Relaxed surfaces of In2Ir2O7 (Fd-3m)

Miller indices refer to the conventional cell with roughly a = 10.1 Å. A slab's termination, or an adsorbate's site, needn't be the most stable one. Unless it was free, the lattice is the bulk crystal's, which may come from another functional.

A (111) slab (8 In, 8 Ir and 28 O atoms, net moment 7.1 μB), relaxed in RPBE with the first 30 atoms held:
44
Lattice="7.2182 0 0 -3.6091 6.2511 0 0 0 24.6538" pbc="T T F"
O -1.805 3.452 5.949
O -3.327 6.088 5.949
O -0.282 6.088 5.949
O 1.805 3.126 6.223
Ir -1.805 5.209 6.766
In 0.035 2.104 6.915
In 3.574 2.104 6.915
In 1.805 5.169 6.915
O 5.414 1.042 7.594
O 1.805 0.698 7.868
O -0.298 4.339 7.868
O 3.907 4.339 7.868
O 0.286 2.249 9.334
O 3.323 2.249 9.334
O 1.805 4.879 9.334
Ir 1.805 1.042 9.837
In 5.414 1.042 9.837
Ir 0 4.167 9.837
Ir 3.609 4.167 9.837
O -1.805 3.456 10.34
O -3.323 6.086 10.34
O -0.286 6.086 10.34
O 1.805 1.372 11.814
O 0.286 4.002 11.814
O 3.323 4.002 11.814
O 5.414 1.042 12.047
In 0 0 12.784
In 3.609 0 12.784
In -1.805 3.126 12.784
Ir 1.805 3.126 12.784
O -1.805 5.209 13.45
O 0.253 2.23 13.724
O 3.356 2.23 13.724
O 1.805 4.917 13.724
O 3.869 0.15 15.218
O 6.958 0.15 15.218
O 5.414 2.825 15.218
Ir 0.049 2.112 15.68
Ir 3.56 2.112 15.68
In -1.805 5.209 15.67
Ir 1.805 5.153 15.68
O 1.805 1.428 16.211
O 0.334 3.974 16.211
O 3.275 3.974 16.211

A (111) slab with C added as an adsorbate (1 C, 8 In, 8 Ir and 28 O atoms, net moment 7.4 μB), relaxed in RPBE with the first 30 atoms held:
45
Lattice="7.2182 0 0 -3.6091 6.2511 0 0 0 24.6538" pbc="T T F"
O -1.805 3.452 5.949
O -3.327 6.088 5.949
O -0.282 6.088 5.949
O 1.805 3.126 6.223
Ir -1.805 5.209 6.766
In 0.035 2.104 6.915
In 3.574 2.104 6.915
In 1.805 5.169 6.915
O 5.414 1.042 7.594
O 1.805 0.698 7.868
O -0.298 4.339 7.868
O 3.907 4.339 7.868
O 0.286 2.249 9.334
O 3.323 2.249 9.334
O 1.805 4.879 9.334
Ir 1.805 1.042 9.837
In 5.414 1.042 9.837
Ir 0 4.167 9.837
Ir 3.609 4.167 9.837
O -1.805 3.456 10.34
O -3.323 6.086 10.34
O -0.286 6.086 10.34
O 1.805 1.372 11.814
O 0.286 4.002 11.814
O 3.323 4.002 11.814
O 5.414 1.042 12.047
In 0 0 12.784
In 3.609 0 12.784
In -1.805 3.126 12.784
Ir 1.805 3.126 12.784
O -1.789 5.2 13.458
O 3.337 2.241 13.708
O 0.277 2.309 13.781
O 1.748 4.856 13.781
O 7.033 0.107 14.997
O 3.816 0.234 15.205
O 5.314 2.83 15.205
Ir 3.423 2.191 15.653
In -1.666 5.129 15.692
Ir -0.141 1.972 15.837
Ir 1.831 5.387 15.837
O 1.748 1.387 16.264
O 3.282 4.044 16.264
O 0.194 4.056 16.366
C 6.076 0.659 16.813

A (111) slab with C added as an adsorbate (1 C, 8 In, 8 Ir and 28 O atoms, net moment 5.3 μB), relaxed in RPBE with the first 30 atoms held:
45
Lattice="7.2182 0 0 -3.6091 6.2511 0 0 0 24.6538" pbc="T T F"
O -1.805 3.452 5.949
O -3.327 6.088 5.949
O -0.282 6.088 5.949
O 1.805 3.126 6.223
Ir -1.805 5.209 6.766
In 0.035 2.104 6.915
In 3.574 2.104 6.915
In 1.805 5.169 6.915
O 5.414 1.042 7.594
O 1.805 0.698 7.868
O -0.298 4.339 7.868
O 3.907 4.339 7.868
O 0.286 2.249 9.334
O 3.323 2.249 9.334
O 1.805 4.879 9.334
Ir 1.805 1.042 9.837
In 5.414 1.042 9.837
Ir 0 4.167 9.837
Ir 3.609 4.167 9.837
O -1.805 3.456 10.34
O -3.323 6.086 10.34
O -0.286 6.086 10.34
O 1.805 1.372 11.814
O 0.286 4.002 11.814
O 3.323 4.002 11.814
O 5.414 1.042 12.047
In 0 0 12.784
In 3.609 0 12.784
In -1.805 3.126 12.784
Ir 1.805 3.126 12.784
O -1.831 5.194 13.47
O 0.273 2.241 13.742
O 3.379 2.286 13.718
O 1.865 4.909 13.718
O 3.776 0.097 15.144
O 6.867 0.078 15.316
O 5.305 2.783 15.316
Ir 3.414 2.041 15.653
Ir 1.67 5.062 15.653
In -1.865 5.174 15.696
Ir -0.161 1.991 16.065
O 3.11 3.879 16.153
O 1.765 1.268 16.328
O 0.176 4.021 16.329
C -0.731 1.661 17.638

A (111) slab with C added as an adsorbate (1 C, 8 In, 8 Ir and 28 O atoms, net moment 5.8 μB), relaxed in RPBE with the first 30 atoms held:
45
Lattice="7.2182 0 0 -3.6091 6.2511 0 0 0 24.6538" pbc="T T F"
O -1.805 3.452 5.949
O -3.327 6.088 5.949
O -0.282 6.088 5.949
O 1.805 3.126 6.223
Ir -1.805 5.209 6.766
In 0.035 2.104 6.915
In 3.574 2.104 6.915
In 1.805 5.169 6.915
O 5.414 1.042 7.594
O 1.805 0.698 7.868
O -0.298 4.339 7.868
O 3.907 4.339 7.868
O 0.286 2.249 9.334
O 3.323 2.249 9.334
O 1.805 4.879 9.334
Ir 1.805 1.042 9.837
In 5.414 1.042 9.837
Ir 0 4.167 9.837
Ir 3.609 4.167 9.837
O -1.805 3.456 10.34
O -3.323 6.086 10.34
O -0.286 6.086 10.34
O 1.805 1.372 11.814
O 0.286 4.002 11.814
O 3.323 4.002 11.814
O 5.414 1.042 12.047
In 0 0 12.784
In 3.609 0 12.784
In -1.805 3.126 12.784
Ir 1.805 3.126 12.784
O -1.805 5.154 13.516
O 1.805 4.948 13.707
O 0.256 2.234 13.776
O 3.353 2.234 13.776
O 3.828 0.09 15.233
O 6.999 0.09 15.233
O 5.414 2.969 15.498
Ir 1.805 5.089 15.668
In -1.805 5.385 15.712
Ir 0.066 2.057 15.829
Ir 3.544 2.057 15.829
O 0.357 3.981 16.308
O 3.252 3.981 16.308
O 1.805 1.315 16.387
C 5.414 2.181 16.609

A (111) slab with C added as an adsorbate (1 C, 8 In, 8 Ir and 28 O atoms, net moment 2.6 μB), relaxed in RPBE with the first 32 atoms held:
45
Lattice="7.2182 0 0 -3.6091 6.2511 0 0 0 24.6538" pbc="T T F"
O 1.805 1.43 5.937
O 0.336 3.973 5.937
O 3.273 3.973 5.937
In -1.805 5.209 6.448
Ir 0.047 2.111 6.468
Ir 3.562 2.111 6.468
Ir 1.805 5.155 6.468
O 3.876 0.154 6.92
O 6.952 0.154 6.92
O 5.414 2.818 6.92
O 0.251 2.229 8.427
O 3.358 2.229 8.427
O 1.805 4.919 8.427
O -1.805 5.209 8.633
In 0 0 9.37
In 3.609 0 9.37
In -1.805 3.126 9.37
Ir 1.805 3.126 9.37
O 5.414 1.042 10.107
O 1.805 1.372 10.34
O 0.286 4.002 10.34
O 3.323 4.002 10.34
O -1.805 3.456 11.814
O -3.323 6.086 11.814
O -0.286 6.086 11.814
Ir 1.805 1.042 12.317
In 5.414 1.042 12.317
Ir 0 4.167 12.317
Ir 3.609 4.167 12.317
O 0.286 2.249 12.82
O 3.323 2.249 12.82
O 1.805 4.879 12.82
O 1.759 0.754 14.33
O -0.272 4.272 14.33
O 3.925 4.35 14.353
O 5.631 1.167 14.767
In 0.183 2.189 15.047
In 3.569 2.038 15.185
In 1.745 5.197 15.185
Ir -1.667 5.289 15.196
O 1.808 3.127 15.939
O -0.046 6.224 16.029
C -2.646 4.723 16.832
O 4.903 3.559 17.124
O 3.729 5.592 17.124

A (111) slab with N added as an adsorbate (8 In, 8 Ir, 1 N and 28 O atoms, net moment 6.5 μB), relaxed in RPBE with the first 30 atoms held:
45
Lattice="7.2182 0 0 -3.6091 6.2511 0 0 0 24.6538" pbc="T T F"
O -1.805 3.452 5.949
O -3.327 6.088 5.949
O -0.282 6.088 5.949
O 1.805 3.126 6.223
Ir -1.805 5.209 6.766
In 0.035 2.104 6.915
In 3.574 2.104 6.915
In 1.805 5.169 6.915
O 5.414 1.042 7.594
O 1.805 0.698 7.868
O -0.298 4.339 7.868
O 3.907 4.339 7.868
O 0.286 2.249 9.334
O 3.323 2.249 9.334
O 1.805 4.879 9.334
Ir 1.805 1.042 9.837
In 5.414 1.042 9.837
Ir 0 4.167 9.837
Ir 3.609 4.167 9.837
O -1.805 3.456 10.34
O -3.323 6.086 10.34
O -0.286 6.086 10.34
O 1.805 1.372 11.814
O 0.286 4.002 11.814
O 3.323 4.002 11.814
O 5.414 1.042 12.047
In 0 0 12.784
In 3.609 0 12.784
In -1.805 3.126 12.784
Ir 1.805 3.126 12.784
O -1.824 5.198 13.454
O 3.377 2.268 13.703
O 1.847 4.916 13.703
O 0.286 2.249 13.815
O 3.818 0.121 15.152
O 6.916 0.107 15.238
O 5.355 2.813 15.242
Ir 3.5 2.086 15.642
Ir 1.752 5.115 15.642
In -1.82 5.202 15.659
Ir -0.101 2.027 15.935
O 1.768 1.344 16.189
O 3.227 3.948 16.168
O 0.241 3.984 16.189
N -0.745 1.647 17.448

A (111) slab with N added as an adsorbate (8 In, 8 Ir, 1 N and 28 O atoms, net moment 4 μB), relaxed in RPBE with the first 32 atoms held:
45
Lattice="7.2182 0 0 -3.6091 6.2511 0 0 0 24.6538" pbc="T T F"
O 1.805 1.43 5.937
O 0.336 3.973 5.937
O 3.273 3.973 5.937
In -1.805 5.209 6.448
Ir 0.047 2.111 6.468
Ir 3.562 2.111 6.468
Ir 1.805 5.155 6.468
O 3.876 0.154 6.92
O 6.952 0.154 6.92
O 5.414 2.818 6.92
O 0.251 2.229 8.427
O 3.358 2.229 8.427
O 1.805 4.919 8.427
O -1.805 5.209 8.633
In 0 0 9.37
In 3.609 0 9.37
In -1.805 3.126 9.37
Ir 1.805 3.126 9.37
O 5.414 1.042 10.107
O 1.805 1.372 10.34
O 0.286 4.002 10.34
O 3.323 4.002 10.34
O -1.805 3.456 11.814
O -3.323 6.086 11.814
O -0.286 6.086 11.814
Ir 1.805 1.042 12.317
In 5.414 1.042 12.317
Ir 0 4.167 12.317
Ir 3.609 4.167 12.317
O 0.286 2.249 12.82
O 3.323 2.249 12.82
O 1.805 4.879 12.82
O 3.979 4.381 14.269
O 1.825 0.71 14.381
O -0.278 4.351 14.381
O 5.21 0.924 14.538
In 3.596 2.259 15.107
In 1.949 5.11 15.107
In -0.057 2.051 15.291
Ir -1.872 5.171 15.423
O 1.802 3.124 15.907
O 5.31 3.207 16.161
O 3.627 6.12 16.161
N -1.023 5.66 16.899
O -0.75 5.818 18.022

A (111) slab with H added as an adsorbate (1 H, 8 In, 8 Ir and 28 O atoms, net moment 6 μB), relaxed in RPBE with the first 32 atoms held:
45
Lattice="7.2182 0 0 -3.6091 6.2511 0 0 0 24.6538" pbc="T T F"
O 1.805 1.43 5.937
O 0.336 3.973 5.937
O 3.273 3.973 5.937
In -1.805 5.209 6.448
Ir 0.047 2.111 6.468
Ir 3.562 2.111 6.468
Ir 1.805 5.155 6.468
O 3.876 0.154 6.92
O 6.952 0.154 6.92
O 5.414 2.818 6.92
O 0.251 2.229 8.427
O 3.358 2.229 8.427
O 1.805 4.919 8.427
O -1.805 5.209 8.633
In 0 0 9.37
In 3.609 0 9.37
In -1.805 3.126 9.37
Ir 1.805 3.126 9.37
O 5.414 1.042 10.107
O 1.805 1.372 10.34
O 0.286 4.002 10.34
O 3.323 4.002 10.34
O -1.805 3.456 11.814
O -3.323 6.086 11.814
O -0.286 6.086 11.814
Ir 1.805 1.042 12.317
In 5.414 1.042 12.317
Ir 0 4.167 12.317
Ir 3.609 4.167 12.317
O 0.286 2.249 12.82
O 3.323 2.249 12.82
O 1.805 4.879 12.82
O 1.739 0.657 14.288
O -0.274 4.328 14.281
O 3.904 4.43 14.285
O 5.464 1.017 14.516
In 0.015 2.168 15.214
In 1.754 5.16 15.218
In 3.637 2.049 15.322
Ir -1.738 5.166 15.298
O 1.849 3.1 15.917
O -1.765 3.354 16.161
O -0.173 6.097 16.164
O -3.36 6.095 16.341
H -3.235 6.014 17.303

A (111) slab (8 In, 8 Ir and 28 O atoms, net moment 7.2 μB), relaxed in RPBE with the first 32 atoms held:
44
Lattice="7.2182 0 0 -3.6091 6.2511 0 0 0 24.6538" pbc="T T F"
O 1.805 1.43 5.937
O 0.336 3.973 5.937
O 3.273 3.973 5.937
In -1.805 5.209 6.448
Ir 0.047 2.111 6.468
Ir 3.562 2.111 6.468
Ir 1.805 5.155 6.468
O 3.876 0.154 6.92
O 6.952 0.154 6.92
O 5.414 2.818 6.92
O 0.251 2.229 8.427
O 3.358 2.229 8.427
O 1.805 4.919 8.427
O -1.805 5.209 8.633
In 0 0 9.37
In 3.609 0 9.37
In -1.805 3.126 9.37
Ir 1.805 3.126 9.37
O 5.414 1.042 10.107
O 1.805 1.372 10.34
O 0.286 4.002 10.34
O 3.323 4.002 10.34
O -1.805 3.456 11.814
O -3.323 6.086 11.814
O -0.286 6.086 11.814
Ir 1.805 1.042 12.317
In 5.414 1.042 12.317
Ir 0 4.167 12.317
Ir 3.609 4.167 12.317
O 0.286 2.249 12.82
O 3.323 2.249 12.82
O 1.805 4.879 12.82
O 1.805 0.698 14.286
O -0.296 4.335 14.29
O 3.905 4.339 14.287
O 5.412 1.043 14.563
In 0.039 2.097 15.239
In 3.575 2.104 15.239
In 1.808 5.169 15.245
Ir -1.804 5.207 15.39
O 1.807 3.12 15.935
O -1.809 3.455 16.21
O -3.328 6.089 16.206
O -0.285 6.084 16.209

A (111) slab with OH added as an adsorbate (1 H, 8 In, 8 Ir and 29 O atoms, net moment 6.3 μB), relaxed in RPBE with the first 30 atoms held:
46
Lattice="7.2182 0 0 -3.6091 6.2511 0 0 0 24.6538" pbc="T T F"
O -1.805 3.452 5.949
O -3.327 6.088 5.949
O -0.282 6.088 5.949
O 1.805 3.126 6.223
Ir -1.805 5.209 6.766
In 0.035 2.104 6.915
In 3.574 2.104 6.915
In 1.805 5.169 6.915
O 5.414 1.042 7.594
O 1.805 0.698 7.868
O -0.298 4.339 7.868
O 3.907 4.339 7.868
O 0.286 2.249 9.334
O 3.323 2.249 9.334
O 1.805 4.879 9.334
Ir 1.805 1.042 9.837
In 5.414 1.042 9.837
Ir 0 4.167 9.837
Ir 3.609 4.167 9.837
O -1.805 3.456 10.34
O -3.323 6.086 10.34
O -0.286 6.086 10.34
O 1.805 1.372 11.814
O 0.286 4.002 11.814
O 3.323 4.002 11.814
O 5.414 1.042 12.047
In 0 0 12.784
In 3.609 0 12.784
In -1.805 3.126 12.784
Ir 1.805 3.126 12.784
O -1.787 5.187 13.469
O 0.257 2.231 13.712
O 1.794 4.911 13.719
O 3.31 2.233 13.796
O 6.988 0.124 15.191
O 3.928 0.116 15.289
O 5.453 2.781 15.287
Ir 0.084 2.081 15.654
Ir 1.857 5.122 15.664
In -1.766 5.178 15.692
Ir 3.644 2.054 15.791
O 1.842 1.38 16.088
O 0.377 3.941 16.186
O 3.335 3.988 16.21
O 4.257 1.763 17.642
H 3.885 2.468 18.204

A (111) slab (8 In, 8 Ir and 28 O atoms, net moment 8 μB), relaxed in r2SCAN with the first 19 atoms held:
44
Lattice="7.0761 0 0 -3.5381 6.1281 0 0 0 24.4509" pbc="T T F"
O 3.798 0.15 10.482
O 6.817 0.15 10.482
O 5.307 2.764 10.482
Ir 0 2.043 10.993
Ir 3.538 2.043 10.993
In -1.769 5.107 10.993
Ir 1.769 5.107 10.993
O 1.769 1.321 11.503
O 0.259 3.936 11.503
O 3.279 3.936 11.503
O -0.259 1.893 12.948
O 3.798 1.893 12.948
O 1.769 5.406 12.948
O -1.769 5.107 13.159
In 1.769 1.021 13.882
Ir 5.307 1.021 13.882
In 0 4.085 13.882
In 3.538 4.085 13.882
O 1.769 3.064 14.604
O 1.769 1.278 7.21
O 0.222 3.957 7.21
O 3.316 3.957 7.21
O 5.307 1.021 7.519
Ir 1.769 3.064 7.993
In 3.55 0.007 8.112
In 7.065 0.007 8.112
In 5.307 3.051 8.112
O -1.769 5.107 8.832
O 0.3 2.216 9.059
O 3.238 2.216 9.059
O 1.769 4.76 9.059
O 3.764 0.131 14.794
O 6.85 0.131 14.794
O 5.307 2.803 14.794
O 1.769 0.755 16.234
O -0.231 4.219 16.234
O 3.769 4.219 16.234
Ir 3.58 0.024 16.722
Ir 7.034 0.024 16.722
Ir 5.307 3.016 16.722
In 1.769 3.064 16.727
O -0.282 1.88 17.259
O 3.82 1.88 17.259
O 1.769 5.433 17.259

A (111) slab (8 In, 8 Ir and 28 O atoms, net moment 8 μB), relaxed in r2SCAN with the first 22 atoms held:
44
Lattice="7.0761 0 0 -3.5381 6.1281 0 0 0 24.4509" pbc="T T F"
O 1.769 1.278 5.96
O 0.222 3.957 5.96
O 3.316 3.957 5.96
O 5.307 1.021 6.269
Ir 1.769 3.064 6.743
In 3.55 0.007 6.862
In 7.065 0.007 6.862
In 5.307 3.051 6.862
O -1.769 5.107 7.582
O 0.3 2.216 7.809
O 3.238 2.216 7.809
O 1.769 4.76 7.809
O 3.798 0.15 9.232
O 6.817 0.15 9.232
O 5.307 2.764 9.232
Ir 0 2.043 9.743
Ir 3.538 2.043 9.743
In -1.769 5.107 9.743
Ir 1.769 5.107 9.743
O 1.769 1.321 10.253
O 0.259 3.936 10.253
O 3.279 3.936 10.253
O -0.271 1.886 11.69
O 3.809 1.886 11.69
O 1.769 5.42 11.69
O -1.769 5.107 11.9
In 1.769 1.027 12.596
In 0.005 4.083 12.596
In 3.533 4.083 12.596
Ir 5.307 1.021 12.657
O 1.769 3.064 13.251
O 3.766 0.132 13.543
O 6.848 0.132 13.543
O 5.307 2.801 13.543
O 1.769 0.763 14.964
O -0.224 4.215 14.964
O 3.762 4.215 14.964
In 1.769 3.064 15.415
Ir 3.579 0.024 15.462
Ir 7.035 0.024 15.462
Ir 5.307 3.017 15.462
O -0.28 1.881 15.992
O 3.818 1.881 15.992
O 1.769 5.43 15.992

A (111) slab (8 In, 8 Ir and 28 O atoms, net moment 8 μB), relaxed in r2SCAN with the first 22 atoms held:
44
Lattice="7.0761 0 0 -3.5381 6.1281 0 0 0 24.4509" pbc="T T F"
O -0.282 1.88 5.941
O 3.82 1.88 5.941
O 1.769 5.433 5.941
Ir 3.58 0.024 6.479
Ir 7.034 0.024 6.479
Ir 5.307 3.016 6.479
In 1.769 3.064 6.474
O 1.769 0.755 6.966
O -0.231 4.219 6.966
O 3.769 4.219 6.966
O 3.764 0.131 8.407
O 6.85 0.131 8.407
O 5.307 2.803 8.407
O 1.769 3.064 8.597
In 1.769 1.021 9.319
Ir 5.307 1.021 9.319
In 0 4.085 9.319
In 3.538 4.085 9.319
O -1.769 5.107 10.041
O -0.259 1.893 10.253
O 3.798 1.893 10.253
O 1.769 5.406 10.253
O 1.769 1.314 11.692
O 0.253 3.939 11.692
O 3.285 3.939 11.692
Ir 0.005 2.046 12.197
Ir 3.533 2.046 12.197
In -1.769 5.107 12.206
Ir 1.769 5.1 12.197
O 3.793 0.147 12.682
O 6.822 0.147 12.682
O 5.307 2.77 12.682
O 0.298 2.215 14.131
O 3.24 2.215 14.131
O 1.769 4.762 14.131
O -1.769 5.107 14.362
In 3.549 0.006 15.079
In 7.065 0.006 15.079
In 5.307 3.051 15.079
Ir 1.769 3.064 15.199
O 5.307 1.021 15.669
O 1.769 1.276 15.98
O 0.221 3.958 15.98
O 3.317 3.958 15.98

A (111) slab with O added as an adsorbate (8 In, 8 Ir and 29 O atoms, net moment 6 μB), relaxed in r2SCAN with the first 22 atoms held:
45
Lattice="7.0761 0 0 -3.5381 6.1281 0 0 0 24.4509" pbc="T T F"
O 1.769 1.278 5.96
O 0.222 3.957 5.96
O 3.316 3.957 5.96
O 5.307 1.021 6.269
Ir 1.769 3.064 6.743
In 3.55 0.007 6.862
In 7.065 0.007 6.862
In 5.307 3.051 6.862
O -1.769 5.107 7.582
O 0.3 2.216 7.809
O 3.238 2.216 7.809
O 1.769 4.76 7.809
O 3.798 0.15 9.232
O 6.817 0.15 9.232
O 5.307 2.764 9.232
Ir 0 2.043 9.743
Ir 3.538 2.043 9.743
In -1.769 5.107 9.743
Ir 1.769 5.107 9.743
O 1.769 1.321 10.253
O 0.259 3.936 10.253
O 3.279 3.936 10.253
O -0.273 1.899 11.698
O 3.811 1.899 11.698
O 1.769 5.431 11.661
O -1.769 5.102 11.9
In 1.769 1.041 12.59
Ir 5.307 1.017 12.639
In -0.041 4.036 12.62
In 3.578 4.036 12.619
O 1.769 3.107 13.271
O 3.771 0.098 13.509
O 6.843 0.097 13.508
O 5.307 2.774 13.622
O 1.769 0.811 14.9
O -0.227 4.284 15.052
O 3.763 4.284 15.052
Ir -0.041 0.098 15.419
Ir 3.578 0.098 15.419
In 1.768 3.113 15.443
Ir -1.77 3.163 15.645
O -0.229 1.941 15.939
O 3.766 1.941 15.94
O 1.769 5.504 15.935
O -1.77 3.813 17.288

A (111) slab with O2H added as an adsorbate (1 H, 8 In, 8 Ir and 30 O atoms, net moment 5.1 μB), relaxed in r2SCAN with the first 22 atoms held:
47
Lattice="7.0761 0 0 -3.5381 6.1281 0 0 0 24.4509" pbc="T T F"
O 1.769 1.278 5.96
O 0.222 3.957 5.96
O 3.316 3.957 5.96
O 5.307 1.021 6.269
Ir 1.769 3.064 6.743
In 3.55 0.007 6.862
In 7.065 0.007 6.862
In 5.307 3.051 6.862
O -1.769 5.107 7.582
O 0.3 2.216 7.809
O 3.238 2.216 7.809
O 1.769 4.76 7.809
O 3.798 0.15 9.232
O 6.817 0.15 9.232
O 5.307 2.764 9.232
Ir 0 2.043 9.743
Ir 3.538 2.043 9.743
In -1.769 5.107 9.743
Ir 1.769 5.107 9.743
O 1.769 1.321 10.253
O 0.259 3.936 10.253
O 3.279 3.936 10.253
O -0.27 1.9 11.711
O 3.813 1.878 11.672
O 1.812 5.429 11.676
O -1.766 5.11 11.899
In 1.708 1.025 12.594
Ir 5.303 1.017 12.636
In -0.026 4.04 12.619
In 3.541 4.105 12.61
O 1.797 3.063 13.279
O 3.759 0.103 13.49
O 6.842 0.115 13.592
O 5.218 2.791 13.575
O -0.204 4.241 14.931
O 1.815 0.778 15.037
O 3.808 4.254 15.125
Ir 3.615 0.053 15.392
In 1.817 3.088 15.443
Ir -1.728 3.09 15.536
Ir 0.05 0.038 15.612
O -0.208 1.942 15.791
O 3.823 1.921 15.933
O 1.774 5.446 15.871
O -1.517 3.667 17.341
O -2.985 5.908 17.295
H -2.086 4.444 17.537

A (111) slab with O2H added as an adsorbate (1 H, 8 In, 8 Ir and 30 O atoms, net moment 8.9 μB), relaxed in r2SCAN with the first 22 atoms held:
47
Lattice="7.0761 0 0 -3.5381 6.1281 0 0 0 24.4509" pbc="T T F"
O 1.769 1.278 5.96
O 0.222 3.957 5.96
O 3.316 3.957 5.96
O 5.307 1.021 6.269
Ir 1.769 3.064 6.743
In 3.55 0.007 6.862
In 7.065 0.007 6.862
In 5.307 3.051 6.862
O -1.769 5.107 7.582
O 0.3 2.216 7.809
O 3.238 2.216 7.809
O 1.769 4.76 7.809
O 3.798 0.15 9.232
O 6.817 0.15 9.232
O 5.307 2.764 9.232
Ir 0 2.043 9.743
Ir 3.538 2.043 9.743
In -1.769 5.107 9.743
Ir 1.769 5.107 9.743
O 1.769 1.321 10.253
O 0.259 3.936 10.253
O 3.279 3.936 10.253
O -0.266 1.874 11.69
O 3.819 1.885 11.662
O 1.777 5.424 11.686
O -1.766 5.106 11.898
In 1.726 1.008 12.636
Ir 5.303 1.023 12.631
In 0.013 4.075 12.594
In 3.53 4.127 12.642
O 1.786 3.051 13.264
O 3.744 0.158 13.512
O 5.281 2.8 13.52
O 6.811 0.143 13.599
O -0.175 4.188 14.912
O 1.82 0.736 14.997
O 3.824 4.185 14.986
Ir -1.698 2.985 15.437
In 1.809 3.048 15.446
Ir 0.11 6.114 15.427
Ir -3.477 6.093 15.569
O 3.92 1.827 15.941
O 1.807 5.377 15.993
O -0.215 1.889 16.071
O -2.881 5.766 17.36
H -0.376 1.125 17.861
O -0.012 0.37 18.371
